Relaxed structures from a DFT study of these cases:
- a Si vacancy near the interface of nitrided SiO2 on 4H-SiC(11-20)
- a Si vacancy with added 4 H near the interface of nitrided SiO2 on 4H-SiC(11-20)

They can include metastable forms and reference structures, such as a clean host or a free molecule. Learned potentials proposed many of the starting structures, and made any amorphous part.

A periodic cell (C68H8N12O60Si106, charge +1, net moment 1 μB), relaxed in r2SCAN:
254
Lattice="10.6618 0 0 0 10.0772 0 0.2082 1.0451 27.3764" pbc="T T T"
Si 2.635 0.178 0.59
C 2.725 2.139 0.556
Si 0.951 2.89 0.628
Si 8.016 0.409 0.72
Si 9.952 5.394 0.675
Si 6.197 7.825 0.704
C 6.303 9.698 0.695
Si 6.27 2.863 0.774
N 0.877 4.652 0.848
Si 4.589 5.296 0.769
Si 0.933 7.85 0.767
N 1.005 9.614 0.846
N 7.855 2.16 0.904
N 6.213 4.616 0.893
N 4.624 7.048 0.903
N 10.008 7.145 0.895
C 0.043 2.138 2.128
C 8.935 4.678 2.12
C 7.204 7.182 2.148
C 3.619 9.669 2.123
Si 0.075 0.249 2.162
Si 5.376 0.274 2.191
C 5.349 2.157 2.24
Si 3.584 2.755 2.193
Si 8.914 2.787 2.168
C 3.584 4.652 2.214
Si 1.821 5.283 2.195
Si 7.166 5.295 2.19
C 1.874 7.164 2.217
Si 3.645 7.763 2.201
Si 8.979 7.809 2.173
C 8.962 9.711 2.153
Si 2.72 0.23 3.701
Si 8.07 0.26 3.726
C 2.696 2.129 3.722
C 8.065 2.162 3.746
Si 0.92 2.763 3.713
C 0.936 4.656 3.744
Si 9.823 5.294 3.718
C 9.831 7.195 3.745
Si 0.958 7.805 3.746
Si 6.298 7.81 3.723
C 0.939 9.698 3.735
C 6.287 9.702 3.723
Si 6.273 2.779 3.754
C 6.286 4.672 3.755
Si 4.495 5.286 3.753
C 4.518 7.186 3.762
Si 0.061 0.252 5.272
Si 5.395 0.252 5.261
C 0.052 2.146 5.272
C 5.383 2.147 5.285
Si 3.601 2.764 5.265
Si 8.941 2.774 5.28
C 3.606 4.653 5.287
C 8.94 4.663 5.271
Si 1.828 5.285 5.275
Si 7.166 5.296 5.281
C 1.842 7.183 5.284
C 7.176 7.19 5.27
Si 3.62 7.809 5.281
Si 8.95 7.813 5.275
C 3.615 9.698 5.26
C 8.946 9.701 5.274
C 2.719 2.147 6.817
C 8.05 2.15 6.826
Si 0.942 2.77 6.807
Si 6.273 2.774 6.813
C 0.944 4.659 6.821
C 6.276 4.663 6.825
Si 4.499 5.29 6.816
Si 9.832 5.293 6.807
C 4.506 7.187 6.825
C 9.838 7.187 6.818
Si 0.953 7.81 6.811
Si 6.281 7.813 6.799
C 0.948 9.699 6.822
C 6.279 9.7 6.807
Si 2.724 10.331 6.802
Si 8.056 10.333 6.808
Si 1.835 5.291 8.348
Si 7.167 5.297 8.35
C 1.846 7.186 8.348
C 7.17 7.19 8.34
Si 8.947 7.811 8.342
Si 5.39 10.335 8.334
C 10.715 2.147 8.355
C 5.384 2.151 8.353
Si 3.608 2.775 8.353
Si 8.939 2.771 8.357
C 3.611 4.663 8.361
C 8.941 4.66 8.356
Si 3.619 7.814 8.353
C 3.613 9.704 8.353
C 8.945 9.7 8.358
Si 10.721 10.331 8.358
C 8.046 2.149 9.911
C 2.715 2.152 9.907
Si 0.936 2.767 9.89
Si 6.27 2.783 9.878
C 0.944 4.654 9.893
C 6.278 4.668 9.9
Si 4.501 5.298 9.891
Si 9.832 5.285 9.886
C 4.509 7.196 9.909
C 9.854 7.181 9.876
Si 0.958 7.809 9.869
Si 6.286 7.82 9.864
C 0.95 9.698 9.915
C 6.28 9.705 9.877
Si 2.723 10.335 9.891
Si 8.058 10.333 9.891
C 7.252 7.169 11.343
C 10.713 2.141 11.439
C 5.377 2.193 11.419
Si 3.587 2.789 11.444
C 8.934 4.644 11.446
C 3.62 4.675 11.436
Si 1.831 5.283 11.418
Si 7.167 5.292 11.427
C 1.825 7.19 11.408
Si 3.599 7.824 11.429
Si 8.995 7.818 11.395
C 3.607 9.718 11.447
C 8.953 9.701 11.443
Si 5.384 10.358 11.38
Si 8.931 2.754 11.451
Si 10.73 10.324 11.463
H 6.788 7.627 12.212
C 6.29 9.965 12.939
C 2.674 2.168 13.035
Si 0.902 2.739 12.998
Si 6.249 2.779 12.985
C 0.933 4.643 12.977
C 6.277 4.709 13.031
Si 4.463 5.31 12.998
Si 9.847 5.277 12.952
C 4.411 7.182 13.021
C 9.86 7.171 12.963
H 5.413 7.595 12.97
Si 0.993 7.802 12.966
Si 8.102 10.303 13.007
Si 2.71 10.362 12.992
C 8.035 2.147 13.05
C 0.957 9.69 13.073
H 6.666 7.624 14.235
N 10.603 2.019 14.328
N 5.225 2.203 14.298
N 3.489 4.65 14.319
N 1.964 7.125 14.267
Si 1.882 5.381 14.413
N 9.043 9.594 14.371
Si 5.326 10.518 14.402
Si 9.021 2.75 14.549
Si 3.627 2.904 14.479
Si 7.259 5.228 14.522
Si 3.531 7.861 14.499
Si 9.102 7.861 14.483
C 3.636 9.725 14.487
C 9.026 4.66 14.567
Si 10.646 10.355 14.572
N 7.407 7.123 14.726
H 3.12 10.097 15.384
O 6.325 10.063 15.586
O 0.953 5.107 15.745
H 7.2 7.286 15.72
H 8.442 2.259 15.818
O 6.454 4.826 15.848
O 9.777 7.112 15.773
Si 10.033 5.477 15.949
O 4.183 7.351 15.9
O 3.114 2.54 15.997
O 0.474 9.898 16.08
O 4.128 4.687 17.151
Si 6.379 10.022 17.18
Si 5.709 5.021 17.265
Si 3.306 3.316 17.427
O 9.534 5.048 17.419
Si 4.622 7.602 17.437
O 5.123 9.123 17.647
O 7.752 9.309 17.581
O 6.409 1.433 17.746
O 5.862 6.575 17.683
Si 0.543 9.956 17.725
O 0.4 1.425 18.131
O 1.877 3.574 18.098
O 6.368 4.004 18.315
O 1.96 9.399 18.268
O 4.201 2.479 18.495
O 3.435 7.307 18.479
O 10.067 9.126 18.542
Si 5.804 2.545 18.735
Si 0.935 2.642 19.035
Si 9.865 5 19.012
Si 8.519 9.257 19.009
O 0.427 6.02 19.322
O 10.298 3.507 19.448
Si 2.745 8.484 19.361
O 7.884 7.99 19.777
O 8.602 5.47 19.913
O 8.249 10.565 19.93
O 3.945 9.288 20.073
O 6.275 2.276 20.231
O 1.815 2.137 20.282
O 1.778 7.886 20.507
Si 0.652 6.765 20.753
Si 8.421 6.845 20.779
Si 7.199 1.169 20.976
O 9.891 7.388 21.226
Si 4.559 9.753 21.494
O 6.15 10.104 21.467
O 3.754 1.026 21.837
Si 2.356 1.816 21.76
O 1.031 5.686 21.899
O 7.449 6.615 22.034
O 8.054 1.944 22.111
O 1.182 0.95 22.473
O 4.29 8.561 22.547
O 2.651 3.154 22.626
O 9.682 4.094 22.629
O 7.002 4.204 22.928
Si 8.325 3.261 23.032
Si 0.176 5.13 23.166
Si 6.832 5.777 23.298
O 5.297 6.287 23.562
Si 4.937 7.864 23.852
O 10.169 6.345 23.964
O 6.391 8.518 24.052
Si 1.029 10.826 24.073
Si 2.32 3.378 24.196
O 1.198 4.523 24.248
O 10.14 10.707 24.436
O 1.919 9.57 24.521
O 8.588 2.777 24.56
O 7.686 5.965 24.669
O 1.66 2.042 24.819
O 8.885 8.247 25.034
O 7.563 10.515 25.003
O 3.607 3.745 25.083
Si 9.094 6.648 25.111
O 4.014 8.21 25.148
Si 8.898 1.323 25.188
Si 7.432 8.927 25.19
Si 2.856 9.166 25.773
Si 4.048 4 26.612
O 9.537 6.122 26.577
O 6.911 8.399 26.62
O 3.396 10.489 26.612
O 9.171 1.317 26.775
O 5.601 3.482 26.824
H 0.412 3.622 26.773
O 4.115 5.628 26.838
O 1.889 8.367 26.797
H 5.973 11.09 27.18

A periodic cell (C68H8N12O60Si106, charge +1, net moment 1 μB), relaxed in r2SCAN:
254
Lattice="10.6618 0 0 0 10.0772 0 0.2082 1.0451 27.3764" pbc="T T T"
Si 2.644 0.165 0.589
C 2.734 2.125 0.561
Si 0.959 2.876 0.63
Si 8.026 0.396 0.719
Si 9.959 5.381 0.674
Si 6.206 7.811 0.702
C 6.312 9.685 0.698
Si 6.278 2.85 0.775
Si 4.597 5.282 0.77
Si 0.944 7.836 0.765
N 7.862 2.146 0.911
N 0.884 4.638 0.853
N 6.221 4.602 0.897
N 4.633 7.033 0.909
N 10.019 7.131 0.899
N 1.015 9.599 0.853
C 0.051 2.124 2.133
C 8.944 4.664 2.124
C 3.627 9.655 2.128
Si 0.083 0.236 2.164
Si 5.384 0.26 2.191
C 5.357 2.143 2.244
Si 3.591 2.741 2.195
Si 8.921 2.774 2.171
C 3.592 4.638 2.219
Si 1.828 5.269 2.197
Si 7.174 5.281 2.191
C 1.883 7.15 2.221
C 7.213 7.168 2.151
Si 3.654 7.749 2.201
Si 8.988 7.795 2.173
C 8.97 9.696 2.157
Si 2.729 0.215 3.703
Si 8.078 0.246 3.727
C 2.703 2.114 3.727
Si 0.925 2.749 3.718
C 0.944 4.641 3.748
Si 9.828 5.28 3.721
C 9.839 7.18 3.748
Si 0.967 7.79 3.749
Si 6.308 7.795 3.723
C 0.947 9.682 3.742
C 6.294 9.688 3.727
C 8.073 2.147 3.75
Si 6.277 2.765 3.758
C 6.294 4.658 3.758
Si 4.501 5.271 3.757
C 4.526 7.171 3.766
Si 0.069 0.237 5.278
Si 5.404 0.238 5.266
C 0.058 2.13 5.276
C 5.39 2.132 5.289
Si 3.603 2.748 5.273
Si 8.942 2.76 5.288
C 3.613 4.638 5.291
C 8.948 4.648 5.274
Si 1.831 5.27 5.283
Si 7.168 5.282 5.287
C 1.85 7.167 5.289
C 7.183 7.174 5.273
Si 3.63 7.794 5.286
Si 8.96 7.798 5.28
C 3.621 9.682 5.266
C 8.952 9.686 5.279
C 2.723 2.13 6.822
C 8.056 2.135 6.831
Si 0.941 2.756 6.819
Si 6.272 2.76 6.825
C 0.95 4.643 6.826
C 6.283 4.647 6.827
Si 4.499 5.275 6.827
Si 9.832 5.279 6.818
C 4.513 7.17 6.83
C 9.843 7.172 6.822
Si 0.961 7.795 6.82
Si 6.291 7.799 6.807
C 0.953 9.682 6.83
C 6.283 9.685 6.814
Si 2.731 10.315 6.813
Si 8.064 10.319 6.819
C 7.174 7.175 8.344
C 5.387 2.133 8.357
C 10.719 2.131 8.362
Si 3.605 2.758 8.369
Si 8.936 2.758 8.375
C 3.616 4.646 8.365
C 8.946 4.646 8.36
Si 1.833 5.276 8.364
Si 7.164 5.283 8.364
C 1.851 7.17 8.355
Si 3.627 7.797 8.367
Si 8.956 7.798 8.357
C 3.615 9.686 8.362
C 8.947 9.685 8.365
Si 0.066 10.316 8.375
Si 5.396 10.319 8.352
C 2.717 2.132 9.914
C 8.049 2.135 9.918
Si 0.934 2.752 9.91
Si 6.265 2.767 9.897
C 0.946 4.64 9.898
C 6.281 4.646 9.896
Si 4.5 5.28 9.909
Si 9.829 5.275 9.905
C 4.514 7.176 9.915
C 9.86 7.17 9.881
Si 0.965 7.795 9.891
Si 6.292 7.805 9.884
C 0.951 9.683 9.926
C 6.28 9.692 9.891
Si 2.729 10.317 9.913
Si 8.063 10.319 9.913
C 7.261 7.133 11.327
C 10.715 2.126 11.447
C 5.381 2.173 11.428
C 3.615 4.65 11.436
C 8.941 4.63 11.448
Si 1.83 5.27 11.438
Si 7.166 5.268 11.438
C 1.835 7.176 11.42
Si 8.998 7.802 11.421
Si 5.393 10.356 11.416
Si 8.931 2.747 11.475
Si 3.588 2.769 11.464
Si 3.614 7.803 11.454
C 3.613 9.701 11.461
C 8.945 9.692 11.456
Si 10.726 10.308 11.488
H 6.838 7.494 12.253
C 2.673 2.15 13.045
Si 0.898 2.726 13.02
Si 6.256 2.796 13
C 0.934 4.63 12.981
C 6.275 4.696 13.028
Si 4.46 5.277 13.011
Si 9.844 5.28 12.97
C 4.41 7.134 13.028
C 9.871 7.167 12.967
Si 0.985 7.787 12.991
C 6.287 9.879 12.97
Si 2.707 10.343 13.015
Si 8.09 10.323 13.038
C 8.038 2.152 13.054
H 5.453 7.411 13.056
H 6.224 8.812 13.139
C 0.953 9.677 13.085
N 10.591 2.009 14.332
N 5.225 2.197 14.294
N 3.479 4.624 14.325
N 1.974 7.111 14.275
Si 1.879 5.368 14.429
N 9.028 9.586 14.373
Si 5.333 10.525 14.412
Si 3.63 2.886 14.498
Si 7.26 5.351 14.521
N 7.432 7.095 14.542
Si 3.547 7.835 14.509
Si 9.008 7.822 14.498
C 3.646 9.707 14.495
Si 9.014 2.776 14.557
C 9.022 4.673 14.566
Si 10.617 10.338 14.586
H 6.733 7.58 15.095
H 3.126 10.065 15.396
O 6.322 10.072 15.601
O 0.95 5.089 15.75
H 8.429 2.269 15.817
O 6.425 4.854 15.812
O 9.843 7.136 15.751
Si 10.029 5.507 15.941
O 4.2 7.333 15.91
O 3.126 2.513 16.014
O 0.468 9.902 16.09
O 4.133 4.673 17.146
Si 5.721 5.019 17.244
Si 6.385 10.006 17.192
Si 3.315 3.309 17.438
O 9.537 5.067 17.416
Si 4.631 7.582 17.453
O 7.77 9.322 17.593
O 5.845 6.549 17.741
O 5.135 9.102 17.659
Si 0.538 9.959 17.731
O 6.399 1.411 17.772
O 0.384 1.428 18.137
O 1.881 3.569 18.099
O 6.388 3.988 18.281
O 1.962 9.419 18.277
O 4.205 2.486 18.522
O 3.417 7.31 18.475
O 10.079 9.124 18.566
Si 5.814 2.549 18.736
Si 0.927 2.647 19.029
Si 9.864 5.012 19.002
Si 8.528 9.264 19.018
O 0.43 6.027 19.327
O 10.298 3.521 19.448
Si 2.742 8.489 19.358
O 7.887 8.006 19.8
O 8.606 5.478 19.916
O 8.264 10.574 19.944
O 3.948 9.286 20.073
O 6.294 2.299 20.238
O 1.802 2.141 20.284
O 1.78 7.895 20.514
Si 0.657 6.769 20.754
Si 8.427 6.85 20.781
Si 7.207 1.18 20.974
O 9.896 7.383 21.244
Si 4.564 9.759 21.485
O 6.151 10.118 21.467
O 3.751 1.025 21.838
Si 2.354 1.815 21.752
O 1.042 5.69 21.905
O 7.459 6.614 22.043
O 8.059 1.94 22.128
O 1.184 0.949 22.476
O 4.3 8.569 22.549
O 2.65 3.149 22.626
O 9.69 4.093 22.642
O 7.009 4.2 22.944
Si 8.333 3.259 23.038
Si 0.187 5.131 23.165
Si 6.84 5.776 23.299
O 5.305 6.287 23.567
Si 4.948 7.865 23.845
O 10.183 6.343 23.975
O 6.402 8.518 24.056
Si 1.034 10.822 24.071
Si 2.321 3.372 24.193
O 1.206 4.521 24.254
O 10.146 10.697 24.444
O 1.922 9.566 24.527
O 8.597 2.774 24.571
O 7.691 5.967 24.677
O 1.662 2.037 24.826
O 7.57 10.51 25.026
O 3.61 3.731 25.086
Si 9.101 6.642 25.111
O 4.027 8.205 25.149
O 8.897 8.243 25.05
Si 8.907 1.319 25.191
Si 7.442 8.92 25.192
Si 2.866 9.157 25.767
Si 4.055 3.986 26.609
O 9.541 6.11 26.582
O 6.918 8.385 26.622
O 3.406 10.478 26.617
O 9.186 1.311 26.782
O 5.607 3.467 26.829
H 0.418 3.605 26.778
O 4.121 5.614 26.844
O 1.904 8.356 26.8
H 5.984 11.075 27.181

A periodic cell (C68H8N12O60Si106, charge +2), relaxed in r2SCAN:
254
Lattice="10.6618 0 0 0 10.0772 0 0.2082 1.0451 27.3764" pbc="T T T"
Si 2.64 0.176 0.577
C 2.732 2.136 0.554
Si 0.956 2.887 0.622
Si 8.021 0.408 0.709
Si 9.953 5.392 0.665
Si 6.201 7.824 0.694
C 6.307 9.697 0.69
Si 6.276 2.863 0.766
N 0.879 4.648 0.849
Si 4.592 5.295 0.761
Si 0.937 7.846 0.758
N 1.012 9.61 0.849
N 7.859 2.158 0.904
N 6.216 4.614 0.893
N 4.628 7.045 0.904
N 10.013 7.141 0.895
C 0.048 2.136 2.127
C 8.94 4.676 2.119
C 7.206 7.181 2.147
C 3.621 9.667 2.123
Si 0.078 0.249 2.155
Si 5.38 0.274 2.181
C 5.354 2.156 2.237
Si 3.587 2.754 2.187
Si 8.916 2.787 2.163
C 3.588 4.651 2.213
Si 1.822 5.282 2.191
Si 7.169 5.295 2.184
C 1.876 7.162 2.217
Si 3.648 7.762 2.194
Si 8.982 7.808 2.167
C 8.965 9.708 2.151
Si 2.723 0.231 3.694
Si 8.073 0.26 3.719
C 2.7 2.128 3.72
C 8.069 2.16 3.745
Si 0.921 2.763 3.711
C 0.939 4.654 3.744
Si 4.496 5.286 3.749
Si 9.824 5.293 3.714
C 9.832 7.193 3.745
Si 0.96 7.803 3.742
Si 6.301 7.809 3.717
C 0.942 9.695 3.737
C 6.288 9.701 3.722
Si 6.274 2.779 3.751
C 6.289 4.671 3.755
C 4.519 7.185 3.762
Si 0.062 0.253 5.269
Si 5.396 0.253 5.255
C 0.053 2.145 5.271
C 5.384 2.147 5.283
Si 3.601 2.765 5.264
Si 8.94 2.775 5.279
C 3.607 4.653 5.287
C 8.941 4.663 5.271
Si 1.828 5.285 5.275
Si 7.166 5.296 5.28
C 1.842 7.182 5.285
C 7.176 7.189 5.271
Si 3.621 7.81 5.278
Si 8.952 7.813 5.273
C 3.615 9.698 5.261
C 8.947 9.7 5.274
C 2.717 2.149 6.816
C 8.049 2.151 6.825
Si 0.94 2.772 6.808
Si 6.271 2.777 6.812
C 0.943 4.66 6.822
C 6.275 4.664 6.825
Si 4.497 5.293 6.817
Si 9.831 5.295 6.807
C 4.505 7.188 6.826
C 9.837 7.188 6.819
Si 0.953 7.812 6.811
Si 6.28 7.814 6.796
C 0.948 9.7 6.823
C 6.279 9.7 6.808
Si 2.723 10.334 6.8
Si 8.056 10.335 6.805
C 1.845 7.189 8.349
C 7.169 7.192 8.342
Si 8.946 7.812 8.343
Si 5.386 10.34 8.331
C 10.712 2.149 8.355
C 5.38 2.154 8.351
Si 3.604 2.78 8.355
Si 8.937 2.773 8.356
C 3.608 4.666 8.362
C 8.937 4.662 8.357
Si 1.832 5.295 8.35
Si 7.164 5.298 8.35
Si 3.617 7.818 8.353
C 3.611 9.707 8.354
C 8.946 9.701 8.359
Si 10.721 10.335 8.357
C 2.709 2.157 9.907
C 8.041 2.153 9.909
Si 0.931 2.772 9.891
Si 6.267 2.787 9.874
C 0.939 4.658 9.894
C 6.272 4.674 9.902
Si 4.495 5.303 9.894
Si 9.829 5.286 9.889
C 4.506 7.201 9.91
C 9.852 7.183 9.878
Si 0.957 7.813 9.871
Si 6.281 7.823 9.866
C 0.95 9.702 9.916
C 6.278 9.711 9.875
Si 2.72 10.343 9.89
Si 8.057 10.336 9.892
C 7.249 7.177 11.345
C 10.708 2.145 11.44
C 5.372 2.214 11.422
Si 3.574 2.796 11.45
Si 8.928 2.754 11.449
C 3.616 4.684 11.438
Si 1.824 5.288 11.424
Si 7.161 5.296 11.435
C 1.821 7.195 11.411
Si 3.596 7.829 11.432
Si 8.994 7.82 11.4
C 3.603 9.726 11.45
C 8.954 9.705 11.441
Si 5.381 10.363 11.377
C 8.926 4.646 11.451
Si 10.732 10.329 11.466
H 6.787 7.633 12.218
C 6.293 10.027 12.931
C 2.669 2.176 13.038
Si 0.896 2.745 13.004
Si 6.241 2.79 12.993
C 0.928 4.649 12.98
C 6.274 4.718 13.035
Si 4.461 5.319 13.006
Si 9.842 5.28 12.962
C 4.408 7.193 13.02
C 9.853 7.174 12.967
H 5.41 7.609 12.971
Si 0.989 7.807 12.973
Si 8.111 10.294 13.011
Si 2.707 10.37 12.999
C 8.023 2.152 13.054
C 0.954 9.695 13.074
N 10.595 2.021 14.329
N 5.218 2.218 14.303
N 3.483 4.66 14.319
N 1.961 7.132 14.268
H 6.654 7.623 14.264
Si 1.877 5.389 14.421
N 9.042 9.594 14.372
Si 5.326 10.533 14.414
Si 3.618 2.916 14.49
Si 7.254 5.229 14.536
Si 3.528 7.868 14.505
Si 9.096 7.86 14.495
C 3.636 9.734 14.488
Si 9.018 2.751 14.568
C 9.021 4.66 14.573
Si 10.646 10.357 14.582
N 7.402 7.123 14.744
H 3.126 10.107 15.389
O 6.335 10.074 15.58
O 0.95 5.109 15.747
H 7.204 7.278 15.742
H 8.433 2.253 15.83
O 9.777 7.111 15.776
O 6.446 4.814 15.851
O 4.187 7.351 15.894
O 3.107 2.546 16
Si 10.031 5.476 15.963
O 0.475 9.894 16.079
O 4.124 4.687 17.152
Si 6.383 10.025 17.181
Si 5.706 5.018 17.274
Si 3.302 3.318 17.439
O 9.527 5.041 17.424
Si 4.625 7.603 17.436
O 5.122 9.126 17.63
O 7.754 9.307 17.576
O 6.409 1.437 17.74
O 5.867 6.576 17.673
Si 0.545 9.953 17.73
O 0.399 1.424 18.122
O 1.871 3.574 18.101
O 6.365 4.004 18.322
O 1.964 9.396 18.265
O 4.201 2.476 18.497
O 3.436 7.305 18.471
O 10.067 9.12 18.537
Si 5.804 2.542 18.74
Si 0.931 2.637 19.037
Si 9.86 4.993 19.022
Si 8.52 9.251 19.009
O 0.423 6.013 19.322
Si 2.747 8.48 19.361
O 10.292 3.498 19.45
O 7.884 7.983 19.772
O 8.597 5.463 19.918
O 8.249 10.561 19.926
O 3.952 9.278 20.068
O 6.276 2.267 20.233
O 1.815 2.127 20.276
O 1.778 7.881 20.502
Si 0.652 6.76 20.752
Si 8.42 6.842 20.78
Si 7.202 1.161 20.978
O 9.89 7.384 21.226
Si 4.563 9.746 21.49
O 6.154 10.095 21.467
O 3.757 1.018 21.831
Si 2.359 1.808 21.754
O 1.034 5.681 21.897
O 7.449 6.614 22.036
O 8.057 1.935 22.113
O 1.185 0.944 22.469
O 4.29 8.556 22.546
O 2.652 3.146 22.619
O 9.685 4.087 22.627
O 7.005 4.197 22.927
Si 8.328 3.255 23.028
Si 0.179 5.123 23.162
Si 6.833 5.77 23.295
O 5.299 6.28 23.564
Si 4.941 7.857 23.847
O 10.175 6.338 23.964
O 6.393 8.514 24.051
Si 1.032 10.82 24.067
Si 2.321 3.371 24.187
O 1.2 4.515 24.247
O 10.144 10.698 24.437
O 1.92 9.563 24.519
O 8.591 2.772 24.559
O 7.687 5.96 24.67
O 1.665 2.034 24.818
O 8.89 8.241 25.037
O 7.567 10.51 25.015
O 3.608 3.738 25.078
Si 9.095 6.641 25.102
O 4.022 8.203 25.149
Si 8.904 1.319 25.182
Si 7.437 8.92 25.184
Si 2.862 9.158 25.763
Si 4.054 3.997 26.6
O 9.537 6.116 26.575
O 6.916 8.391 26.618
O 3.401 10.482 26.611
O 9.182 1.317 26.774
O 5.605 3.479 26.822
H 0.415 3.614 26.77
O 4.116 5.624 26.837
O 1.898 8.362 26.797
H 5.981 11.088 27.172
